Relaxed structures: Pnma CaSnO3(001) on Fd-3m Co3O4(110)

1 cell of CaSnO3(001) on 1 of Co3O4(110), with [100] along [1-10]; the film is strained by +1.8% and −0.2% in the plane and −0.5% along its normal. The learned potential PET-MAD placed the film on the substrate, for up to three pairs of terminations. DFT then relaxed up to 6 Å on each side of the interface, with the rest of the substrate held and the rest of the film rigid, and the same atoms of each slab alone.

The interface (14 Ca, 48 Co, 106 O and 14 Sn atoms), relaxed in r2SCAN+rVV10:
182
Lattice="5.6737 0 0 0 8.0238 0 0 0 56" pbc="T T F"
O 0 0.9 7.114
Co 0 7.021 7.261
O 0 5.118 7.407
Co 2.837 0 8.679
Co 0 2.006 8.679
O 1.564 3.112 8.679
O 4.109 3.112 8.679
Co 1.418 5.015 8.679
Co 4.255 5.015 8.679
O 1.272 6.918 8.679
O 4.401 6.918 8.679
O 2.837 4.912 9.951
O 0 5.118 9.951
Co 2.837 3.009 10.098
Co 0 7.021 10.098
O 0 0.9 10.244
O 2.837 1.106 10.244
Co 1.418 1.003 11.516
Co 4.255 1.003 11.516
O 1.564 2.906 11.516
O 4.109 2.906 11.516
Co 0 4.012 11.516
Co 2.837 6.018 11.516
O 1.272 7.124 11.516
O 4.401 7.124 11.516
O 0 0.9 12.788
O 2.837 1.106 12.788
Co 2.837 3.009 12.934
Co 0 7.021 12.934
O 2.837 4.912 13.08
O 0 5.118 13.08
Co 2.837 0 14.353
Co 0 2.006 14.353
O 1.564 3.112 14.353
O 4.109 3.112 14.353
Co 1.418 5.015 14.353
Co 4.255 5.015 14.353
O 1.272 6.918 14.353
O 4.401 6.918 14.353
O 2.837 4.912 15.625
O 0 5.118 15.625
Co 2.837 3.009 15.771
Co 0 7.021 15.771
O 0 0.9 15.917
O 2.837 1.106 15.917
Co 1.418 1.003 17.19
Co 4.255 1.003 17.19
O 1.564 2.906 17.19
O 4.109 2.906 17.19
Co 0 4.012 17.19
Co 2.837 6.018 17.19
O 1.272 7.124 17.19
O 4.401 7.124 17.19
O 0 0.9 18.462
O 2.837 1.106 18.462
Co 2.837 3.009 18.608
Co 0 7.021 18.608
O 2.837 4.912 18.754
O 0 5.118 18.754
Co 2.837 0 20.026
Co 0 2.006 20.026
O 1.564 3.112 20.026
O 4.109 3.112 20.026
Co 1.418 5.015 20.026
Co 4.255 5.015 20.026
O 1.272 6.918 20.026
O 4.401 6.918 20.026
O 2.837 4.912 21.299
O 0 5.118 21.299
Co 2.837 3.009 21.445
Co 0 7.021 21.445
O 0 0.9 21.591
O 2.837 1.106 21.591
Co 1.418 1.003 22.863
Co 4.255 1.003 22.863
O 1.564 2.906 22.863
O 4.109 2.906 22.863
Co 0 4.012 22.863
Co 2.837 6.018 22.863
O 1.272 7.124 22.863
O 4.401 7.124 22.863
O 0 0.9 24.136
O 2.837 1.106 24.136
Co 2.837 3.009 24.282
Co 0 7.021 24.282
O 2.837 4.912 24.428
O 0 5.118 24.428
Co 0 1.998 25.707
O 1.568 3.108 25.688
O 4.112 3.111 25.69
Co 1.413 5.016 25.696
Co 4.258 5.015 25.695
O 1.257 6.918 25.707
O 4.399 6.914 25.698
Co 2.831 8.013 25.705
O 2.838 4.896 26.929
O 0 5.127 26.984
Co 2.838 3.013 27.088
Co 5.661 7.026 27.159
O 5.66 0.896 27.291
O 2.847 1.115 27.272
O 1.5 2.92 28.424
Co 2.78 6.098 28.401
Co 1.391 0.992 28.526
Co 4.291 0.998 28.547
O 4.18 2.936 28.498
O 1.289 7.165 28.486
O 4.349 7.155 28.535
Co 0.006 4.182 28.657
Co 2.793 3.083 29.743
O 2.822 1.136 29.781
O 2.949 4.934 29.912
O 0.114 0.95 30.107
O 0.036 4.991 30.419
Ca 4.556 6.892 30.867
O 1.671 2.996 31.209
Sn 1.718 0.944 31.511
Sn 1.729 5.058 31.537
Ca 4.994 3.022 31.693
O 1.988 7.023 31.911
O 3.448 1.413 32.528
O 3.429 4.555 32.598
O 0.585 1.404 33.119
O 0.632 4.604 33.199
O 4.823 7.001 33.551
Ca 2.076 2.985 34.095
Sn 4.55 0.94 34.175
Sn 4.561 5.032 34.197
Ca 1.419 6.988 34.29
O 4.378 2.979 34.721
O 2.855 0.534 35.26
O 2.878 5.465 35.291
O 0.024 0.554 35.848
O 0.024 5.428 35.848
O 1.514 2.991 36.373
Ca 4.255 7.003 36.844
Sn 1.724 0.986 36.925
Sn 1.723 4.997 36.924
Ca 4.866 2.991 37.005
O 1.933 7.003 37.476
O 3.422 1.418 38.002
O 3.423 4.565 38.001
O 0.585 1.419 38.588
O 0.586 4.564 38.587
O 4.77 7.003 39.113
Ca 2.029 2.991 39.585
Sn 4.561 0.985 39.665
Sn 4.56 4.997 39.664
Ca 1.418 7.003 39.745
O 4.351 2.991 40.216
O 2.861 0.555 40.74
O 2.862 5.428 40.742
O 0.024 0.554 41.328
O 0.024 5.428 41.328
O 1.514 2.991 41.853
Ca 4.255 7.003 42.324
Sn 1.724 0.986 42.405
Sn 1.723 4.997 42.404
Ca 4.866 2.991 42.485
O 1.933 7.003 42.956
O 3.422 1.418 43.482
O 3.423 4.565 43.481
O 0.547 1.434 44.055
O 0.548 4.549 44.054
O 4.769 7.003 44.617
Ca 1.988 2.992 45.07
Sn 4.546 0.983 45.17
Sn 4.546 4.998 45.17
Ca 1.385 7.003 45.163
O 4.289 2.99 45.74
O 2.727 0.635 46.031
O 2.726 5.345 46.03
O 0.026 0.63 46.865
O 0.025 5.353 46.865
O 1.364 2.991 47.722
Sn 1.858 0.91 47.823
Sn 1.859 5.07 47.822
Ca 4.637 2.993 48.016
Ca 4.663 7.005 48.273
O 1.408 7.002 48.499
O 3.566 1.071 48.769
O 3.565 4.909 48.769

The strained slab of Pnma CaSnO3(001) alone (14 Ca, 42 O and 14 Sn atoms), relaxed in r2SCAN+rVV10:
70
Lattice="5.6737 0 0 0 8.0238 0 0 0 32" pbc="T T F"
O 5.488 0.83 6.901
O 5.488 5.017 6.902
O 1.949 2.924 7.185
Ca 4.385 2.924 7.397
Ca 4.411 6.936 7.646
Sn 1.512 0.992 7.85
Sn 1.512 4.856 7.851
O 1.998 6.935 7.973
O 3.341 1.274 8.803
O 3.341 4.572 8.804
O 0.639 1.272 9.633
O 0.639 4.576 9.634
O 4.755 6.936 9.924
Sn 4.498 0.918 10.497
Ca 1.992 2.924 10.498
Sn 4.498 4.929 10.497
Ca 1.384 6.936 10.59
O 4.27 2.924 11.046
O 2.821 0.471 11.606
O 2.821 5.377 11.606
O 5.622 0.487 12.182
O 5.621 5.361 12.182
O 1.438 2.924 12.707
Ca 4.179 6.936 13.178
Sn 1.648 0.919 13.259
Ca 4.79 2.924 13.339
Sn 1.647 4.929 13.258
O 1.857 6.936 13.81
O 3.346 1.351 14.336
O 3.347 4.498 14.335
O 0.509 1.352 14.922
O 0.51 4.497 14.921
O 4.694 6.936 15.447
Ca 1.953 2.924 15.919
Sn 4.485 0.918 15.998
Sn 4.484 4.93 15.998
Ca 1.342 6.936 16.079
O 4.274 2.924 16.55
O 2.784 0.488 17.074
O 2.785 5.361 17.075
O 5.622 0.487 17.662
O 5.621 5.361 17.662
O 1.438 2.924 18.187
Sn 1.648 0.919 18.739
Sn 1.647 4.929 18.738
Ca 4.179 6.936 18.658
Ca 4.79 2.924 18.819
O 1.857 6.936 19.29
O 3.346 1.351 19.816
O 3.347 4.498 19.815
O 0.471 1.367 20.389
O 0.471 4.482 20.388
O 4.693 6.936 20.951
Ca 1.912 2.924 21.404
Sn 4.47 0.916 21.504
Sn 4.47 4.931 21.503
Ca 1.309 6.936 21.497
O 4.212 2.923 22.074
O 2.651 0.568 22.365
O 2.65 5.277 22.364
O 5.624 0.563 23.199
O 5.623 5.286 23.199
O 1.288 2.924 24.056
Sn 1.782 0.843 24.157
Sn 1.782 5.003 24.155
Ca 4.56 2.925 24.349
Ca 4.587 6.937 24.607
O 1.332 6.935 24.833
O 3.49 1.004 25.103
O 3.489 4.842 25.102
